Relaxed surfaces of RuO3 (P6322)

Miller indices refer to the conventional cell with roughly a = 4.8 Å, c = 4.4 Å. A slab's termination, or an adsorbate's site, needn't be the most stable one. Unless it was free, the lattice is the bulk crystal's, which may come from another functional.

A (10-12) slab (30 O and 10 Ru atoms), relaxed in RPBE:
40
Lattice="4.8241 0 0 0 9.4471 0 0 0 23.5985" pbc="T T F"
O 0.606 5.618 6.533
O 4.105 3.193 6.776
O 4.485 8.069 6.857
Ru 4.584 4.595 7.604
O 1.751 1.832 7.872
O 3.183 5.432 8.292
Ru 4.723 8.696 8.411
O 4.005 0.857 8.481
O 1.57 8.944 8.934
O 0.782 4.291 9.004
Ru 2.3 1.507 9.476
O 3.086 3.174 9.774
O 4.01 7.762 9.753
Ru 2.351 4.882 10.26
O 0.765 1.828 10.491
O 1.452 6.492 10.513
O 3.203 0.777 10.984
O 3.9 5.439 11.061
Ru 4.764 7.101 11.535
O 1.581 4.114 11.799
O 0.62 8.837 11.799
Ru 4.764 1.126 12.063
O 3.9 2.788 12.537
O 3.203 7.45 12.615
O 1.452 1.735 13.086
O 0.765 6.399 13.107
Ru 2.351 3.346 13.339
O 4.01 0.465 13.845
O 3.086 5.053 13.824
Ru 2.3 6.72 14.123
O 0.782 3.936 14.595
O 1.57 8.73 14.665
O 4.005 7.371 15.118
Ru 4.723 8.979 15.188
O 3.183 2.795 15.307
O 1.751 6.395 15.726
Ru 4.584 3.632 15.995
O 4.485 0.158 16.742
O 4.105 5.035 16.823
O 0.606 2.609 17.065

A (10-12) slab with H added as an adsorbate (1 H, 60 O and 20 Ru atoms), relaxed in RPBE with the first 42 atoms held:
81
Lattice="-9.6483 0 0 -4.8241 -9.4471 0 0 0 23.5985" pbc="T T F"
O -9.043 -3.829 5.283
O -4.219 -3.829 5.283
O -10.368 -6.255 5.526
O -5.544 -6.255 5.526
O -9.988 -1.378 5.607
O -5.164 -1.378 5.607
Ru -9.889 -4.852 6.354
Ru -5.065 -4.852 6.354
O -12.721 -7.615 6.622
O -7.897 -7.615 6.622
O -11.289 -4.015 7.042
O -6.465 -4.015 7.042
O -10.467 -8.59 7.231
O -5.643 -8.59 7.231
Ru -9.75 -0.751 7.161
Ru -4.926 -0.751 7.161
O -8.078 -0.503 7.684
O -3.254 -0.503 7.684
O -8.866 -5.156 7.754
O -4.042 -5.156 7.754
Ru -12.173 -7.94 8.226
Ru -7.348 -7.94 8.226
O -11.387 -6.273 8.524
O -6.563 -6.273 8.524
O -10.463 -1.685 8.503
O -5.638 -1.685 8.503
Ru -7.298 -4.565 9.01
Ru -2.474 -4.565 9.01
O -8.884 -7.619 9.241
O -4.06 -7.619 9.241
O -8.196 -2.955 9.263
O -3.372 -2.955 9.263
O -11.269 -8.67 9.734
O -6.445 -8.67 9.734
O -10.572 -4.008 9.811
O -5.748 -4.008 9.811
Ru -9.708 -2.346 10.285
Ru -4.884 -2.346 10.285
O -8.067 -5.333 10.549
O -3.243 -5.333 10.549
O -9.028 -0.61 10.549
O -4.204 -0.61 10.549
Ru -9.716 -8.324 10.824
Ru -4.887 -8.318 10.811
O -10.57 -6.654 11.311
O -5.751 -6.651 11.285
O -1.622 -1.963 11.293
O -6.446 -2.015 11.374
O -13.019 -7.691 11.839
O -8.2 -7.704 11.841
O -8.9 -3.067 11.853
O -4.048 -3.046 11.86
Ru -12.124 -6.085 12.097
Ru -7.3 -6.098 12.084
O -10.437 -8.993 12.611
O -5.628 -8.95 12.602
O -11.444 -4.389 12.625
O -6.591 -4.409 12.609
Ru -2.496 -2.654 12.802
Ru -7.371 -2.711 12.879
O -3.242 -0.805 13.293
O -8.083 -0.746 13.339
O -8.893 -5.511 13.377
O -4.074 -5.518 13.375
O -10.521 -2.049 13.836
O -5.7 -2.064 13.902
Ru -9.738 -0.46 13.927
Ru -4.879 -0.507 13.933
O -11.293 -6.689 14.091
O -6.495 -6.685 14.074
O -7.949 -3.061 14.469
O -3.147 -3.035 14.594
Ru -9.918 -5.815 14.77
Ru -5.117 -5.814 14.755
H -2.466 -3.513 15.11
O -9.78 -9.267 15.477
O -5.055 -9.308 15.505
O -10.458 -4.407 15.582
O -5.622 -4.411 15.567
O -9.053 -6.771 15.883
O -4.27 -6.795 15.863

A (10-12) slab with H added as an adsorbate (1 H, 60 O and 20 Ru atoms), relaxed in RPBE with the first 42 atoms held:
81
Lattice="-9.6483 0 0 -4.8241 -9.4471 0 0 0 23.5985" pbc="T T F"
O -9.043 -3.829 5.283
O -4.219 -3.829 5.283
O -10.368 -6.255 5.526
O -5.544 -6.255 5.526
O -9.988 -1.378 5.607
O -5.164 -1.378 5.607
Ru -9.889 -4.852 6.354
Ru -5.065 -4.852 6.354
O -12.721 -7.615 6.622
O -7.897 -7.615 6.622
O -11.289 -4.015 7.042
O -6.465 -4.015 7.042
O -10.467 -8.59 7.231
O -5.643 -8.59 7.231
Ru -9.75 -0.751 7.161
Ru -4.926 -0.751 7.161
O -8.078 -0.503 7.684
O -3.254 -0.503 7.684
O -8.866 -5.156 7.754
O -4.042 -5.156 7.754
Ru -12.173 -7.94 8.226
Ru -7.348 -7.94 8.226
O -11.387 -6.273 8.524
O -6.563 -6.273 8.524
O -10.463 -1.685 8.503
O -5.638 -1.685 8.503
Ru -7.298 -4.565 9.01
Ru -2.474 -4.565 9.01
O -8.884 -7.619 9.241
O -4.06 -7.619 9.241
O -8.196 -2.955 9.263
O -3.372 -2.955 9.263
O -11.269 -8.67 9.734
O -6.445 -8.67 9.734
O -10.572 -4.008 9.811
O -5.748 -4.008 9.811
Ru -9.708 -2.346 10.285
Ru -4.884 -2.346 10.285
O -8.067 -5.333 10.549
O -3.243 -5.333 10.549
O -9.028 -0.61 10.549
O -4.204 -0.61 10.549
Ru -9.715 -8.323 10.813
Ru -4.89 -8.324 10.815
O -10.588 -6.676 11.316
O -5.783 -6.66 11.261
O -6.436 -2.052 11.391
O -1.616 -1.998 11.367
O -13.036 -7.706 11.83
O -8.875 -3.077 11.839
O -8.211 -7.728 11.851
O -4.053 -3.04 11.859
Ru -12.151 -6.087 12.093
Ru -7.31 -6.136 12.101
O -10.473 -8.987 12.593
O -5.649 -8.985 12.572
O -11.377 -4.389 12.572
O -6.525 -4.457 12.78
Ru -7.376 -2.669 12.904
Ru -2.523 -2.73 12.877
O -4.044 -5.484 13.229
O -8.091 -0.734 13.295
O -8.921 -5.516 13.365
O -3.258 -0.717 13.423
O -6.543 -6.682 13.935
O -10.498 -2.044 13.889
O -5.675 -2.042 13.909
Ru -9.74 -0.451 13.92
Ru -4.923 -0.448 13.945
O -11.327 -6.656 14.095
Ru -5.322 -5.446 14.481
O -3.106 -3.074 14.469
O -7.979 -3.021 14.479
Ru -9.941 -5.797 14.762
O -9.972 -9.231 15.486
O -5.042 -9.201 15.472
O -5.92 -4.274 15.533
O -10.437 -4.38 15.554
O -4.42 -6.555 15.716
H -4.918 -7.387 15.881
O -9.097 -6.767 15.878

A (10-12) slab with CO added as an adsorbate (1 C, 61 O and 20 Ru atoms), relaxed in RPBE with the first 42 atoms held:
82
Lattice="-9.6483 0 0 -4.8241 -9.4471 0 0 0 23.5985" pbc="T T F"
O -9.043 -3.829 5.283
O -4.219 -3.829 5.283
O -10.368 -6.255 5.526
O -5.544 -6.255 5.526
O -9.988 -1.378 5.607
O -5.164 -1.378 5.607
Ru -9.889 -4.852 6.354
Ru -5.065 -4.852 6.354
O -12.721 -7.615 6.622
O -7.897 -7.615 6.622
O -11.289 -4.015 7.042
O -6.465 -4.015 7.042
O -10.467 -8.59 7.231
O -5.643 -8.59 7.231
Ru -9.75 -0.751 7.161
Ru -4.926 -0.751 7.161
O -8.078 -0.503 7.684
O -3.254 -0.503 7.684
O -8.866 -5.156 7.754
O -4.042 -5.156 7.754
Ru -12.173 -7.94 8.226
Ru -7.348 -7.94 8.226
O -11.387 -6.273 8.524
O -6.563 -6.273 8.524
O -10.463 -1.685 8.503
O -5.638 -1.685 8.503
Ru -7.298 -4.565 9.01
Ru -2.474 -4.565 9.01
O -8.884 -7.619 9.241
O -4.06 -7.619 9.241
O -8.196 -2.955 9.263
O -3.372 -2.955 9.263
O -11.269 -8.67 9.734
O -6.445 -8.67 9.734
O -10.572 -4.008 9.811
O -5.748 -4.008 9.811
Ru -9.708 -2.346 10.285
Ru -4.884 -2.346 10.285
O -8.067 -5.333 10.549
O -3.243 -5.333 10.549
O -9.028 -0.61 10.549
O -4.204 -0.61 10.549
Ru -9.725 -8.312 10.812
Ru -4.904 -8.354 10.88
O -10.58 -6.633 11.302
O -6.442 -2.015 11.286
O -5.756 -6.656 11.38
O -1.596 -2.032 11.401
O -13.037 -7.67 11.836
O -8.897 -3.086 11.828
O -8.221 -7.651 11.878
O -4.084 -3.058 11.851
Ru -12.131 -6.082 12.096
Ru -7.31 -6.065 12.108
O -10.449 -8.915 12.604
O -11.456 -4.401 12.646
O -5.5 -9.122 12.657
O -6.762 -4.378 12.757
Ru -7.384 -2.571 12.787
Ru -2.578 -2.685 12.899
O -7.948 -0.649 12.871
O -3.314 -0.761 13.259
O -8.945 -5.472 13.53
O -4.12 -5.528 13.476
O -5.77 -2.016 13.883
Ru -9.438 -0.741 13.927
Ru -4.933 -0.452 13.919
O -6.528 -6.743 14.131
O -1.12 -1.932 14.081
O -11.356 -6.678 14.155
O -3.252 -3.094 14.443
O -8.344 -2.381 14.401
Ru -5.202 -5.816 14.821
Ru -10.02 -5.778 14.865
O -14.144 -9.241 15.315
O -9.786 -9.247 15.482
O -5.784 -4.395 15.549
O -10.562 -4.361 15.625
O -9.209 -6.709 16.037
O -4.393 -6.708 16.024
C -2.194 -0.243 18.223
O -6.998 -8.571 18.436

A (10-12) slab with CO added as an adsorbate (1 C, 61 O and 20 Ru atoms), relaxed in RPBE with the first 42 atoms held:
82
Lattice="-9.6483 0 0 -4.8241 -9.4471 0 0 0 23.5985" pbc="T T F"
O -9.043 -3.829 5.283
O -4.219 -3.829 5.283
O -10.368 -6.255 5.526
O -5.544 -6.255 5.526
O -9.988 -1.378 5.607
O -5.164 -1.378 5.607
Ru -9.889 -4.852 6.354
Ru -5.065 -4.852 6.354
O -12.721 -7.615 6.622
O -7.897 -7.615 6.622
O -11.289 -4.015 7.042
O -6.465 -4.015 7.042
O -10.467 -8.59 7.231
O -5.643 -8.59 7.231
Ru -9.75 -0.751 7.161
Ru -4.926 -0.751 7.161
O -8.078 -0.503 7.684
O -3.254 -0.503 7.684
O -8.866 -5.156 7.754
O -4.042 -5.156 7.754
Ru -12.173 -7.94 8.226
Ru -7.348 -7.94 8.226
O -11.387 -6.273 8.524
O -6.563 -6.273 8.524
O -10.463 -1.685 8.503
O -5.638 -1.685 8.503
Ru -7.298 -4.565 9.01
Ru -2.474 -4.565 9.01
O -8.884 -7.619 9.241
O -4.06 -7.619 9.241
O -8.196 -2.955 9.263
O -3.372 -2.955 9.263
O -11.269 -8.67 9.734
O -6.445 -8.67 9.734
O -10.572 -4.008 9.811
O -5.748 -4.008 9.811
Ru -9.708 -2.346 10.285
Ru -4.884 -2.346 10.285
O -8.067 -5.333 10.549
O -3.243 -5.333 10.549
O -9.028 -0.61 10.549
O -4.204 -0.61 10.549
Ru -9.707 -8.321 10.813
Ru -4.883 -8.321 10.813
O -10.573 -6.66 11.287
O -5.749 -6.66 11.285
O -6.447 -1.994 11.365
O -1.622 -1.994 11.365
O -13.021 -7.713 11.836
O -8.197 -7.714 11.836
O -8.884 -3.047 11.857
O -4.06 -3.047 11.857
Ru -12.122 -6.102 12.09
Ru -7.298 -6.103 12.089
O -10.465 -8.981 12.596
O -5.642 -8.981 12.596
O -11.384 -4.392 12.572
O -6.559 -4.392 12.572
Ru -7.346 -2.731 12.87
Ru -2.523 -2.73 12.871
O -8.866 -5.51 13.338
O -4.039 -5.512 13.342
O -8.08 -0.709 13.422
O -3.256 -0.712 13.42
O -10.463 -2.078 13.865
O -5.639 -2.078 13.865
Ru -9.753 -0.467 13.938
Ru -4.928 -0.468 13.938
O -6.467 -6.648 14.05
O -11.287 -6.647 14.057
O -7.894 -3.045 14.476
O -3.07 -3.048 14.476
Ru -9.881 -5.818 14.744
Ru -5.064 -5.816 14.742
O -9.999 -9.294 15.493
O -5.177 -9.294 15.493
O -10.347 -4.413 15.575
O -5.539 -4.415 15.575
O -9.027 -6.847 15.8
O -4.224 -6.848 15.809
C -11.594 -6.505 18.732
O -11.991 -6.719 19.778

A (10-12) slab with CO added as an adsorbate (1 C, 61 O and 20 Ru atoms), relaxed in RPBE with the first 42 atoms held:
82
Lattice="-9.6483 0 0 -4.8241 -9.4471 0 0 0 23.5985" pbc="T T F"
O -9.043 -3.829 5.283
O -4.219 -3.829 5.283
O -10.368 -6.255 5.526
O -5.544 -6.255 5.526
O -9.988 -1.378 5.607
O -5.164 -1.378 5.607
Ru -9.889 -4.852 6.354
Ru -5.065 -4.852 6.354
O -12.721 -7.615 6.622
O -7.897 -7.615 6.622
O -11.289 -4.015 7.042
O -6.465 -4.015 7.042
O -10.467 -8.59 7.231
O -5.643 -8.59 7.231
Ru -9.75 -0.751 7.161
Ru -4.926 -0.751 7.161
O -8.078 -0.503 7.684
O -3.254 -0.503 7.684
O -8.866 -5.156 7.754
O -4.042 -5.156 7.754
Ru -12.173 -7.94 8.226
Ru -7.348 -7.94 8.226
O -11.387 -6.273 8.524
O -6.563 -6.273 8.524
O -10.463 -1.685 8.503
O -5.638 -1.685 8.503
Ru -7.298 -4.565 9.01
Ru -2.474 -4.565 9.01
O -8.884 -7.619 9.241
O -4.06 -7.619 9.241
O -8.196 -2.955 9.263
O -3.372 -2.955 9.263
O -11.269 -8.67 9.734
O -6.445 -8.67 9.734
O -10.572 -4.008 9.811
O -5.748 -4.008 9.811
Ru -9.708 -2.346 10.285
Ru -4.884 -2.346 10.285
O -8.067 -5.333 10.549
O -3.243 -5.333 10.549
O -9.028 -0.61 10.549
O -4.204 -0.61 10.549
Ru -9.719 -8.326 10.812
Ru -4.884 -8.307 10.803
O -5.719 -6.613 11.185
O -10.555 -6.648 11.319
O -6.463 -1.964 11.32
O -1.593 -1.926 11.386
O -13.021 -7.69 11.826
O -8.179 -7.721 11.771
O -8.904 -3.071 11.825
O -4.031 -3.024 11.893
Ru -7.245 -6.154 12.081
Ru -12.124 -6.092 12.081
O -5.717 -8.981 12.528
O -10.441 -9.003 12.592
O -11.484 -4.398 12.676
O -6.657 -4.444 12.655
Ru -7.344 -2.706 12.78
Ru -2.469 -2.646 12.846
O -8.791 -5.615 13.429
O -8.095 -0.841 13.413
O -3.335 -0.906 13.521
O -4.027 -5.789 13.641
C -5.854 -8.331 13.653
O -6.439 -7.179 13.751
O -5.753 -2.161 13.861
Ru -5.022 -0.536 13.968
O -11.168 -6.745 14.191
O -1.128 -2.111 14.198
O -8.247 -2.933 14.488
O -5.425 -8.885 14.736
Ru -9.23 -1.341 14.739
O -3.37 -3.365 14.805
Ru -9.733 -5.993 14.853
Ru -4.154 -4.896 15.15
O -10.094 -9.4 15.536
O -5.778 -4.632 15.579
O -10.14 -4.606 15.747
O -8.861 -7.073 15.834
O -8.873 -0.989 16.349
O -3.344 -5.721 16.399
